Relaxed structures: amorphous SiO2/HfO2 with an oxide layer of 75% Ta and 25% C

Each slab has the added oxide between SiO2 below and HfO2 above. Learned potentials melted, quenched and relaxed it. DFT then relaxed only its middle, for up to 12 steps.

A slab (C2Hf24O115Si24Ta6), relaxed in r2SCAN:
171
Lattice="10.5 0 0 0 10.5 0 0 0 30" pbc="T T F"
O 4.05 3.231 5.316
O 6.595 4.036 5.389
O 1.349 4.02 5.569
O 7.47 6.649 5.58
O 6.12 1.372 5.726
O 5.039 7.69 5.734
O 3.249 5.728 5.799
Si 5.555 2.891 5.901
O 6.96 9.418 5.936
Si 2.902 4.169 6.049
O 9.084 4.483 5.988
Si 7.578 5.099 6.153
Si 6.583 7.89 6.216
O 8.576 0.774 6.407
Si 0.034 3.964 6.553
Si 3.808 7.034 6.563
Si 7.029 0.372 6.662
O 2.605 8.134 6.673
O 0.008 2.388 6.941
O 0.534 10.145 6.905
Si 9.966 0.881 7.218
O 5.448 2.96 7.507
O 2.979 3.756 7.64
Si 1.488 8.949 7.559
O 0.316 5.029 7.745
O 6.995 5.216 7.689
O 6.71 7.757 7.84
O 4.504 6.445 7.937
O 0.514 7.755 8.115
O 6.599 0.377 8.287
Si 6.077 6.374 8.407
Si 4.164 3.02 8.464
O 2.411 9.719 8.644
O 9.461 0.794 8.747
Si 0.559 6.25 8.756
O 3.743 1.508 8.873
Si 7.868 0.864 9.317
Si 2.746 0.466 9.558
O 9.75 6.327 9.712
O 1.834 6.197 9.849
O 7.832 2.345 9.87
O 4.57 3.627 9.937
O 1.293 0.969 9.984
O 6.034 6.38 10.013
O 7.875 4.612 10.195
O 10.256 2.896 10.328
O 7.419 10.387 10.556
O 3.469 0.075 10.922
Si 8.795 3.444 10.869
Si 0.588 1.815 11.118
Si 6.969 5.588 11.06
Si 9.62 6.186 11.331
Si 5.147 3.257 11.409
Si 1.957 6.793 11.395
O 3.018 8.065 11.428
O 5.683 1.74 11.634
Si 6.46 0.279 11.801
O 1.985 2.462 11.845
O 9.74 4.672 11.822
O 8.048 6.618 11.767
O 5.999 4.555 11.929
O 0.404 7.095 11.876
Si 3.764 9.406 11.949
O 5.389 9.57 12.137
O 10.222 0.965 12.209
O 8.322 2.719 12.285
O 2.603 5.837 12.549
O 3.882 3.354 12.554
C 2.621 3.09 12.757
O 7.547 0.353 13.021
Si 8.814 1.371 12.972
O 3.078 9.785 13.395
O 2.122 3.479 13.84
O 6.25 7.203 14.016
C 7.278 7.736 14.101
O 8.292 8.283 14.228
Hf 3.03 5.379 14.42
O 9.172 1.628 14.541
O 7.631 3.913 14.757
O 0.777 8.711 14.773
O 3.348 7.371 14.925
O 4.753 4.743 15.145
Ta 2.693 9.041 15.071
O 5.548 2.067 15.325
Si 8.773 2.921 15.384
O 10.141 3.717 15.731
O 9.732 6.556 15.925
Ta 6.16 3.871 15.97
O 4.039 10.098 16.025
O 1.86 5.408 16.053
Ta 10.465 8.258 16.43
Ta 4.671 1.258 16.758
O 3.111 2.24 16.832
O 8.024 2.621 16.791
Ta 0.128 5.146 16.803
O 1.736 9.139 16.917
O 9.094 9.322 16.927
O 6.781 5.375 17.066
O 5.614 2.917 17.688
O 0.711 7.029 17.993
O 6.245 0.467 18.131
O 9.269 4.907 18.255
O 1.146 4.215 18.354
O 6.338 7.697 18.43
O 3.733 0.647 18.607
O 1.215 0.805 18.596
O 8.744 7.519 18.637
O 3.419 7.705 18.604
O 8.782 0.648 18.723
Hf 7.461 2.213 18.689
O 3.666 4.325 18.718
Ta 7.445 5.987 18.733
Hf 7.706 9.342 18.714
Hf 2.42 2.515 18.806
Hf 2.384 9.583 18.77
Hf 2.437 5.928 18.928
O 7.103 4.143 19.307
Hf 10.27 0.757 20.036
Hf 10.186 4.212 20.046
Hf 4.951 7.719 20.011
O 0.853 9.228 19.983
Hf 5.058 0.547 20.132
Hf 5.166 4.05 20.09
Hf 10.167 7.547 20.065
O 6.049 5.997 20.172
O 6.21 9.412 20.246
O 6.152 2.184 20.311
O 0.899 2.564 20.265
O 0.93 5.916 20.315
O 8.908 2.508 20.376
O 3.638 2.419 20.484
O 8.817 5.896 20.541
O 8.877 9.333 20.466
O 3.615 9.444 20.522
O 3.603 6.037 20.569
O 4.767 0.676 22.174
O 10.015 0.676 22.168
O 4.764 4.172 22.175
O 10.013 4.173 22.17
O 4.762 7.67 22.169
O 10.011 7.672 22.163
O 2.237 0.675 22.369
O 7.484 0.671 22.365
O 2.234 4.173 22.369
O 7.483 4.17 22.368
O 2.23 7.673 22.358
O 7.481 7.672 22.358
Hf 8.598 5.922 22.647
Hf 8.598 9.421 22.645
Hf 3.35 2.425 22.659
Hf 8.599 2.422 22.652
Hf 3.348 5.925 22.653
Hf 3.348 9.422 22.65
Hf 0.761 0.672 23.756
Hf 6.012 0.669 23.759
Hf 0.759 4.173 23.758
Hf 6.011 4.171 23.76
Hf 0.759 7.672 23.75
Hf 6.011 7.67 23.753
O 4.713 2.425 24.139
O 9.962 2.425 24.13
O 4.712 5.925 24.13
O 9.96 5.928 24.126
O 4.714 9.421 24.125
O 9.963 9.423 24.12
O 1.904 2.423 24.183
O 7.156 2.419 24.179
O 1.903 5.925 24.177
O 7.156 5.923 24.174
O 1.905 9.419 24.175
O 7.157 9.418 24.175

A slab (C2Hf24O115Si24Ta6), relaxed in r2SCAN:
171
Lattice="10.5 0 0 0 10.5 0 0 0 30" pbc="T T F"
O 5.556 5.339 5.371
O 2.915 6.08 5.398
O 3.831 10.454 5.41
O 4.749 7.971 5.492
O 6.627 9.704 5.514
O 1.243 9.675 5.645
O 7.293 3.114 5.923
Si 4.431 6.442 5.876
O 9.223 9.119 5.913
O 1.045 4.351 6.032
O 0.517 7.113 6.03
Si 5.069 9.499 5.95
Si 2.395 0.167 6.209
O 1.891 1.73 6.263
O 9.864 2.401 6.335
Si 1.555 5.878 6.287
Si 6.113 4.17 6.369
Si 0.204 8.68 6.422
Si 7.862 9.688 6.591
Si 0.844 2.901 6.768
O 4.822 3.277 6.842
Si 8.362 2.306 6.901
O 8.015 0.734 7.08
O 4.457 6.346 7.491
O 5.171 9.845 7.549
O 6.718 4.893 7.708
O 2.683 10.059 7.695
O 7.599 8.615 7.806
O 1.917 5.953 7.869
O 0.293 8.938 8.029
Si 4.509 2.993 8.421
O 8.348 3.036 8.371
O 0.941 3.118 8.382
Si 4.021 10.445 8.531
O 3.85 1.557 8.62
Si 3.371 5.82 8.553
Si 7.117 3.914 8.952
O 3.652 4.265 8.971
O 5.877 2.945 9.292
Si 7.51 8.606 9.411
O 6.829 7.16 9.637
Si 0.074 8.335 9.617
O 3.578 6.749 9.873
Si 0.961 3.138 9.993
O 9.03 8.716 9.958
O 3.525 10.076 10.018
O 0.262 6.741 10.193
O 6.561 9.662 10.224
O 7.573 4.72 10.256
O 1.447 1.6 10.374
O 1.025 9.369 10.433
O 10.039 3.865 10.458
Si 2.073 0.076 10.667
O 1.751 4.423 10.75
Si 7.078 6.131 10.839
Si 0.3 5.263 11.079
Si 4.293 6.833 11.326
O 8.131 1.694 11.481
O 5.606 5.848 11.466
O 4.792 8.311 11.725
O 8.21 6.793 11.762
Si 5.928 9.5 11.753
O 2.487 0.141 12.215
C 8.06 2.592 12.192
O 5.256 0.358 12.286
O 3.296 6.181 12.429
O 10.366 5.337 12.633
O 7.165 8.985 12.704
O 7.951 3.492 12.937
O 4.178 2.936 12.953
Si 8.349 7.896 12.983
O 9.778 8.637 13.225
Ta 3.675 1.079 13.313
Ta 3.779 4.7 13.544
O 2.132 1.787 14.203
O 8.035 6.855 14.202
O 5.323 5.294 14.325
Hf 9.453 4.675 14.407
O 1.839 8.992 14.382
Si 0.213 9.191 14.502
O 4.17 0.01 14.746
O 10.485 0.3 14.673
O 10.261 2.916 14.736
O 2.442 4.639 14.742
Si 0.772 1.675 15.094
O 5.194 7.897 15.248
Ta 6.502 6.474 15.437
Ta 3.449 8.809 15.475
C 7.003 0.906 15.632
O 7.43 10.333 15.564
O 6.572 1.99 15.671
O 7.835 4.822 15.72
O 0.02 5.575 15.707
O 10.214 8.348 15.764
O 2.775 7.022 15.858
Ta 1.784 5.641 16.508
O 1.304 1.633 16.637
O 7.482 7.613 16.784
O 5.778 5.708 16.982
O 3.166 9.364 17.149
O 2.815 4.428 17.379
Hf 9.517 7.465 17.363
Hf 7.376 4.283 17.819
O 8.654 2.824 18.028
O 0.766 6.395 18.016
O 5.678 3.357 18.286
O 4.026 6.98 18.435
Hf 6.086 7.437 18.353
Ta 1.926 1.677 18.482
O 8.565 5.895 18.513
O 9.816 8.992 18.465
O 5.474 9.365 18.557
O 3.502 2.4 19.006
Hf 4.168 4.859 18.95
O 0.598 2.595 19.266
Hf 3.437 8.74 19.259
O 1.909 10.442 19.307
O 6.142 5.736 19.422
Hf 9.102 2.479 19.915
O 7.312 7.951 19.94
O 7.335 1.104 19.988
O 2.476 5.111 19.952
Hf 5.685 2.446 20.132
O 1.788 7.938 20.074
O 7.497 3.825 20.173
Hf 0.862 6.024 20.198
Hf 0.254 9.39 20.154
Hf 6.37 9.794 20.325
Hf 7.905 5.926 20.472
O 9.806 4.606 20.646
O 9.876 0.645 20.668
O 4.845 0.654 20.689
O 4.719 4.081 20.74
O 9.82 7.537 20.74
O 4.697 8.249 20.686
O 0.778 2.514 22.34
O 6.028 2.514 22.338
O 0.78 6.014 22.342
O 6.029 6.016 22.34
O 0.782 9.509 22.345
O 6.03 9.512 22.341
O 3.502 2.522 22.534
O 8.751 2.513 22.532
O 3.5 6.025 22.536
O 8.752 6.017 22.536
O 3.502 9.52 22.535
O 8.754 9.514 22.535
Hf 4.617 0.77 22.822
Hf 9.867 0.765 22.823
Hf 4.617 4.273 22.822
Hf 9.867 4.265 22.823
Hf 4.619 7.771 22.824
Hf 9.871 7.766 22.828
Hf 2.031 2.52 23.924
Hf 7.279 2.513 23.923
Hf 2.031 6.021 23.928
Hf 7.282 6.015 23.925
Hf 2.034 9.518 23.929
Hf 7.283 9.514 23.925
O 0.736 0.77 24.298
O 3.178 0.772 24.347
O 5.984 0.768 24.297
O 8.427 0.764 24.347
O 0.735 4.271 24.298
O 3.178 4.272 24.348
O 5.985 4.269 24.296
O 8.427 4.263 24.346
O 0.74 7.765 24.303
O 5.99 7.766 24.298
O 3.183 7.773 24.355
O 8.432 7.766 24.353

A slab (C2Hf24O115Si24Ta6), relaxed in r2SCAN:
171
Lattice="10.5 0 0 0 10.5 0 0 0 30" pbc="T T F"
O 7.792 6.409 5.381
O 9.318 0.576 5.495
O 6.5 4.325 5.534
O 5.131 6.697 5.489
O 0.735 9.336 5.519
O 4.4 3.028 5.572
O 9.634 3.344 5.665
O 7.236 1.981 5.82
O 1.735 3.892 5.756
O 2.828 7.731 5.778
O 10.344 5.91 5.872
Si 6.416 5.857 5.956
Si 5.953 2.95 6.136
O 9.013 8.357 6.135
Si 8.843 1.992 6.155
Si 9.833 9.723 6.231
Si 0.259 4.372 6.276
Si 9.035 6.769 6.337
Si 2.049 9.017 6.376
Si 3.193 3.701 6.485
O 2.794 10.474 6.484
Si 3.943 6.858 6.592
O 3.531 5.275 6.966
O 3.059 2.506 7.607
O 6.294 5.914 7.585
O 9.304 1.963 7.724
O 5.747 2.725 7.725
Si 2.815 0.906 7.836
O 4.352 7.884 7.828
O 9.842 10.011 7.831
O 0.318 4.396 7.903
O 8.743 6.346 7.909
O 1.593 8.544 7.859
O 1.346 0.961 8.527
Si 10.226 0.905 8.558
O 3.918 0.04 8.722
Si 7.461 5.685 8.687
Si 2.717 7.733 8.798
O 7.516 4.09 9.004
Si 6.285 3.094 9.166
O 1.925 6.296 9.16
Si 0.749 5.073 9.338
O 6.472 1.714 9.923
O 9.898 1.109 10.13
O 5.29 4.093 10.055
O 9.91 5.563 10.122
O 7.434 6.507 10.061
O 3.172 8.517 10.143
O 7.976 9.909 10.196
O 1.182 3.812 10.308
Si 3.875 9.989 10.272
Si 6.762 0.355 10.748
Si 8.819 6.461 10.915
O 5.397 10.016 10.866
O 4.009 2.611 10.963
O 9.58 7.868 11.108
Si 9.053 0.229 11.18
C 4.826 3.598 11.188
O 3.018 0.333 11.372
Si 0.924 3.629 11.927
O 7.758 0.93 11.97
Si 3.295 1.707 12.189
O 10.097 10.062 12.217
O 5.183 4.018 12.281
O 1.23 5.126 12.437
O 8.332 5.918 12.355
O 1.962 2.521 12.503
Si 10.065 8.476 12.538
O 10.021 3.073 12.581
O 0.92 7.721 13.015
O 4.357 1.682 13.384
Si 0.979 6.187 13.633
O 8.912 8.145 13.627
Si 8.599 6.551 13.84
O 7.321 3.526 13.931
Ta 9.009 2.803 14.23
O 10.012 5.85 14.259
Ta 5.45 3.015 14.366
O 1.437 0.37 14.558
O 2.107 5.986 14.698
O 8.574 1.137 14.825
O 7.458 6.339 14.91
O 4.338 4.247 15
O 6.31 9.898 14.951
O 4.459 7.206 15.322
C 1.238 0.169 15.685
O 5.973 1.917 15.731
O 9.89 3.327 15.754
Ta 5.191 8.835 15.99
Ta 3.297 5.91 16.206
Ta 7.362 0.492 16.389
O 6.932 4.288 16.657
O 3.647 9.534 16.785
O 1.018 10.487 16.813
O 9.335 5.728 16.898
Ta 7.523 6.042 16.854
O 6.471 7.733 16.915
O 1.841 4.589 17.026
O 8.744 9.809 16.955
O 2.519 7.158 17.268
O 6.079 10.049 17.439
Hf 0.028 4.206 17.523
O 4.292 4.87 17.516
O 7.597 1.731 17.928
O 4.489 2.226 18.384
Hf 6.233 3.589 18.477
O 8.259 7.391 18.546
O 1.109 2.758 18.564
O 4.584 7.498 18.6
Hf 2.985 8.813 18.595
Hf 3.047 3.701 18.676
O 6.618 5.692 18.669
Hf 9.515 9.034 18.676
O 0.906 8.295 18.835
Hf 6.366 8.531 18.928
O 10.029 0.331 19.302
O 10.201 5.288 19.32
O 2.475 0.11 19.481
O 7.916 3.853 19.592
O 4.826 9.704 19.65
O 7.788 9.83 19.666
O 2.53 5.289 19.789
Hf 8.177 1.372 19.941
O 4.863 4.264 19.884
Hf 4.401 1.069 20.042
Hf 8.229 5.883 20.029
Hf 1.026 1.413 20.057
Hf 4.482 6.182 20.094
Hf 1.019 6.657 20.088
O 6.261 1.93 20.446
O 2.843 7.652 20.545
O 2.83 2.429 20.559
O 6.337 7.281 20.604
O 9.69 7.503 20.614
O 9.79 2.358 20.676
O 1.037 1.067 22.223
O 4.534 1.068 22.223
O 8.035 1.068 22.225
O 1.037 6.318 22.215
O 4.537 6.319 22.215
O 8.038 6.319 22.217
O 1.037 3.593 22.413
O 4.534 3.593 22.41
O 8.036 3.595 22.413
O 1.036 8.845 22.413
O 4.542 8.847 22.412
O 8.04 8.848 22.409
Hf 2.785 2.476 22.705
Hf 6.284 2.479 22.702
Hf 9.785 2.479 22.704
Hf 2.789 7.731 22.696
Hf 6.29 7.731 22.696
Hf 9.787 7.73 22.698
Hf 1.038 5.066 23.8
Hf 4.536 5.066 23.798
Hf 8.037 5.067 23.8
Hf 1.037 10.313 23.807
Hf 4.539 10.314 23.806
Hf 8.039 10.314 23.806
O 2.784 1.107 24.181
O 6.282 1.111 24.179
O 9.789 1.109 24.179
O 2.787 3.917 24.23
O 6.285 3.921 24.224
O 9.786 3.919 24.228
O 2.785 6.359 24.168
O 6.287 6.362 24.17
O 9.79 6.36 24.172
O 2.79 9.165 24.226
O 6.292 9.167 24.228
O 9.785 9.165 24.231

A slab (C2Hf24O115Si24Ta6), relaxed in r2SCAN:
171
Lattice="10.5 0 0 0 10.5 0 0 0 30" pbc="T T F"
O 3.676 7.601 5.35
O 3.082 10.198 5.484
O 2.122 2.226 5.647
O 2.661 4.949 5.641
O 5.307 5.463 5.566
O 0.123 4.007 5.842
Si 3.829 6.07 5.947
O 5.762 9.239 5.857
Si 4.127 9.036 6.029
O 0.396 0.261 6.075
O 7.866 4.524 6.099
O 7.292 7.121 6.09
Si 1.979 0.696 6.223
O 8.884 2.026 6.2
Si 1.704 3.715 6.204
O 8.358 9.813 6.154
Si 6.698 5.622 6.446
Si 9.169 3.607 6.524
Si 7.172 8.71 6.523
Si 9.377 0.523 6.652
O 3.804 6.419 7.53
O 4.008 9.13 7.646
O 2.336 0.606 7.817
O 1.901 3.538 7.806
O 6.119 5.39 7.998
O 9.402 3.874 8.109
O 7.287 8.563 8.157
O 9.405 0.626 8.279
O 8.967 6.445 8.393
Si 3.455 10.267 8.641
Si 4.685 5.792 8.721
Si 9.754 5.168 9.014
O 0.86 5.498 9.066
Si 8.414 7.812 9.068
O 4.608 0.813 9.164
Si 2.041 4.335 9.199
O 3.628 4.687 9.331
O 9.725 8.748 9.285
Si 9.665 10.327 9.632
O 2.847 9.463 9.901
O 4.933 6.746 10.011
O 0.45 0.357 10.435
O 9.049 4.834 10.411
O 1.616 3.482 10.505
O 7.757 7.467 10.476
O 8.463 0.091 10.644
Si 5.097 0.888 10.74
O 6.078 10.131 11.076
O 5.791 2.258 11.28
Si 3.141 9.597 11.494
Si 4.712 6.956 11.614
O 3.81 0.569 11.676
Si 7.494 10.227 11.863
Si 0.724 0.36 12.026
Si 8.936 4.674 11.998
O 4.047 8.377 11.953
Si 1.254 3.366 12.086
Si 7.626 7.318 12.069
O 3.765 5.86 12.287
O 1.771 9.663 12.334
O 7.755 3.645 12.395
O 6.127 6.85 12.381
O 1.17 1.814 12.464
O 10.374 4.131 12.457
Si 6.714 2.432 12.638
O 8.627 6.16 12.613
O 7.865 8.834 12.643
O 7.463 1.003 12.86
O 2.408 3.916 13.022
O 9.989 10.48 13.003
Si 3.119 5.218 13.622
O 5.884 2.656 14.006
O 2.09 6.25 14.355
O 10.241 7.825 14.396
O 4.191 4.675 14.69
Ta 10.059 9.648 14.688
O 5.816 10.005 14.797
O 3.547 9.927 14.863
O 0.568 4.21 15.047
C 4.674 10.326 15.23
Ta 0.492 6.326 15.441
Ta 5.548 3.704 15.615
O 8.575 10.25 15.565
O 0.991 10.254 15.633
O 6.576 5.223 15.696
O 9.184 5.754 15.796
O 4.685 0.672 16.286
C 0.863 3.973 16.263
Hf 6.927 0.484 16.385
O 7.086 2.447 16.558
O 0.866 2.823 16.778
Hf 2.617 10.299 16.847
O 0.641 7.545 16.874
O 7.42 7.828 16.888
O 1.112 5.051 16.961
Ta 7.774 6.038 16.977
O 4.512 3.409 17.105
O 3.809 8.838 17.441
O 7.092 10.402 18.2
O 2.54 1.287 18.272
O 7.061 4.723 18.305
O 1.516 9.534 18.387
O 9.488 1.494 18.474
O 9.113 6.645 18.46
O 5.747 6.802 18.539
O 9.512 4.013 18.658
O 9.389 9.108 18.714
Hf 7.847 2.744 18.751
O 2.34 7.027 18.827
Ta 0.433 7.912 18.79
Hf 4.003 2.651 18.947
Hf 0.608 2.782 18.909
O 2.371 3.913 18.923
O 5.929 2.129 18.982
Ta 4.167 7.865 19.048
Hf 7.455 8.259 18.986
O 5.639 9.049 19.544
Hf 2.279 0.021 20.131
Hf 9.449 0.159 20.108
Hf 5.988 5.377 20.117
Hf 6.114 0.434 20.183
Hf 2.286 5.449 20.189
Hf 9.238 5.366 20.165
O 0.44 6.563 20.223
O 4.094 1.024 20.282
O 0.715 1.321 20.345
O 7.873 1.452 20.415
O 4.152 6.367 20.405
O 7.551 6.666 20.431
O 4.366 3.905 20.523
O 3.48 8.924 20.513
O 7.618 4.014 20.599
O 0.554 4.07 20.634
O 0.591 9.183 20.604
O 7.765 9.437 20.655
O 2.372 5.154 22.269
O 5.875 5.157 22.271
O 9.364 5.155 22.273
O 2.37 10.402 22.265
O 5.87 10.405 22.259
O 9.361 10.404 22.262
O 2.375 2.625 22.458
O 5.872 2.628 22.463
O 9.37 2.629 22.461
O 2.374 7.875 22.461
O 5.876 7.875 22.464
O 9.373 7.875 22.461
Hf 0.622 8.99 22.746
Hf 4.125 8.989 22.745
Hf 7.623 8.991 22.745
Hf 0.623 3.742 22.75
Hf 4.123 3.741 22.752
Hf 7.621 3.745 22.755
Hf 2.373 1.153 23.848
Hf 5.871 1.151 23.848
Hf 9.369 1.154 23.847
Hf 2.374 6.405 23.853
Hf 5.875 6.404 23.858
Hf 9.372 6.405 23.857
O 0.624 5.108 24.225
O 4.123 5.107 24.227
O 7.62 5.108 24.235
O 0.615 10.357 24.218
O 4.125 10.355 24.218
O 7.618 10.358 24.219
O 0.624 2.298 24.27
O 4.12 2.297 24.277
O 7.621 2.3 24.277
O 4.124 7.55 24.275
O 0.623 7.551 24.275
O 7.626 7.553 24.279

A slab (C2Hf24O115Si24Ta6), relaxed in r2SCAN:
171
Lattice="10.5 0 0 0 10.5 0 0 0 30" pbc="T T F"
O 2.317 4.683 5.281
O 10.159 4.002 5.443
O 4.77 3.497 5.474
O 4.715 6.122 5.551
O 7.372 3.883 5.833
Si 3.841 4.795 5.873
O 1.594 2.268 6.055
Si 1.159 3.825 6.069
O 6.919 7.622 6.085
O 6.469 1.469 6.306
O 2.811 0.039 6.427
Si 6.066 3.047 6.357
Si 8.874 3.632 6.395
O 8.157 9.908 6.428
Si 5.41 7.195 6.561
O 4.389 8.449 6.629
O 8.982 2.022 6.688
O 9.612 7.793 6.842
Si 7.846 0.887 6.984
Si 8.081 8.376 6.969
Si 2.26 1.358 7.203
Si 3.17 9.232 7.32
O 3.602 4.779 7.472
O 1.856 8.238 7.487
O 1.033 4.197 7.656
O 8.996 4.578 7.717
O 5.712 3.369 7.929
O 3.384 2.216 8.016
Si 0.318 7.854 7.962
O 5.585 6.609 8.076
O 1.217 0.791 8.306
Si 4.162 3.597 8.415
O 7.567 8.204 8.528
O 7.768 0.681 8.569
Si 10.361 4.846 8.57
O 0.245 6.421 8.736
O 3.718 9.927 8.697
O 10.392 9.069 8.939
Si 6.457 7.321 9.265
Si 0.424 0.014 9.518
Si 8.105 1.183 10.045
O 4.088 3.675 10.008
O 10.394 4.233 10.033
O 5.5 8.353 10.05
Si 4.178 9.287 10.106
O 9.586 0.629 10.153
O 8.247 2.766 10.323
O 7.241 6.36 10.294
O 2.998 8.36 10.708
O 1.288 0.207 10.896
O 3.928 5.964 10.982
Si 9.44 3.532 11.121
O 4.527 10.482 11.105
O 7.088 0.621 11.164
Si 4.509 4.508 11.322
O 6.101 4.424 11.512
Si 7.251 5.536 11.703
Si 3.311 7.202 11.791
O 10.431 2.497 11.901
Si 5.756 0.406 12.044
O 8.658 4.719 11.952
Si 1.116 1.35 12.072
O 2.591 1.998 12.052
O 9.263 9.383 12.494
O 1.972 6.836 12.605
O 3.921 4.001 12.747
O 5.21 1.724 12.795
O 6.855 6.532 12.923
O 4.43 7.636 12.876
Si 3.756 2.422 13.067
O 6.121 9.729 13.122
C 8.912 10.181 13.259
O 0.912 0.742 13.564
Ta 5.994 8.021 13.886
O 8.547 0.477 14.024
O 2.284 9.039 14.033
Si 1.73 7.514 14.059
O 0.105 7.402 14.289
O 3.307 2.023 14.564
O 9.664 3.064 14.6
O 7.763 8.11 14.735
Ta 1.922 0.104 15.109
C 8.656 3.057 15.143
O 2.452 6.735 15.249
Ta 9.234 7.244 15.533
O 8.464 5.573 15.64
O 5.047 8.063 15.55
O 7.621 3.058 15.703
O 3.523 0.16 16.233
O 3.097 4.286 16.154
O 0.949 9.516 16.223
O 6.43 10.479 16.226
O 1.399 1.7 16.252
Ta 3.249 2.545 16.54
O 5.442 5.579 16.71
Hf 3.606 6.234 16.72
O 9.087 8.715 16.806
O 9.29 0.959 17.083
Hf 7.203 5.018 17.132
O 0.001 6.75 17.07
O 5.033 2.525 17.169
Hf 4.833 9.399 17.164
Ta 7.861 10.149 17.299
O 0.171 3.964 17.634
O 3.52 7.982 17.91
Hf 0.28 1.953 18.005
O 6.552 8.779 18.145
Hf 0.322 8.94 18.059
O 7.773 6.417 18.293
O 2.485 2.611 18.397
O 2.568 5.452 18.433
Ta 0.583 5.616 18.474
O 7.306 3.601 18.571
O 1.279 0.175 18.732
O 7.235 0.719 18.773
O 4.483 0.395 18.969
Hf 5.821 2.152 18.95
O 9.301 9.616 19.128
O 1.06 7.489 19.206
O 9.643 2.092 19.749
Hf 6.857 7.436 19.84
O 10.012 5.097 19.903
O 4.96 7.063 19.929
Hf 2.804 0.461 20.032
O 4.735 3.351 20.045
Hf 3.019 7.332 20.093
Hf 2.917 3.829 20.161
Hf 8.4 3.945 20.317
Hf 8.443 0.443 20.364
O 2.422 9.158 20.711
O 2.023 2.158 20.805
O 7.214 2.171 20.791
O 2.179 5.619 20.81
O 7.293 5.58 20.763
O 7.251 9.213 20.789
O 3.255 0.401 22.412
O 8.506 0.394 22.42
O 3.253 3.903 22.417
O 8.504 3.9 22.42
O 3.248 7.41 22.415
O 8.501 7.399 22.419
O 0.729 0.402 22.607
O 5.98 0.401 22.613
O 0.728 3.903 22.608
O 5.98 3.901 22.614
O 0.724 7.403 22.608
O 5.975 7.401 22.611
Hf 1.845 2.152 22.898
Hf 7.095 2.15 22.906
Hf 1.842 5.655 22.899
Hf 7.092 5.653 22.905
Hf 1.844 9.153 22.896
Hf 7.094 9.151 22.904
Hf 4.508 0.4 23.998
Hf 9.763 0.398 24
Hf 4.508 3.9 24.001
Hf 9.76 3.9 24.001
Hf 4.505 7.402 23.999
Hf 9.758 7.401 24.001
O 0.409 2.15 24.421
O 3.216 2.153 24.369
O 5.657 2.15 24.427
O 8.469 2.153 24.375
O 0.407 5.652 24.424
O 3.213 5.656 24.37
O 5.653 5.652 24.427
O 8.466 5.653 24.374
O 5.656 9.149 24.426
O 0.409 9.151 24.424
O 3.215 9.157 24.37
O 8.466 9.15 24.377
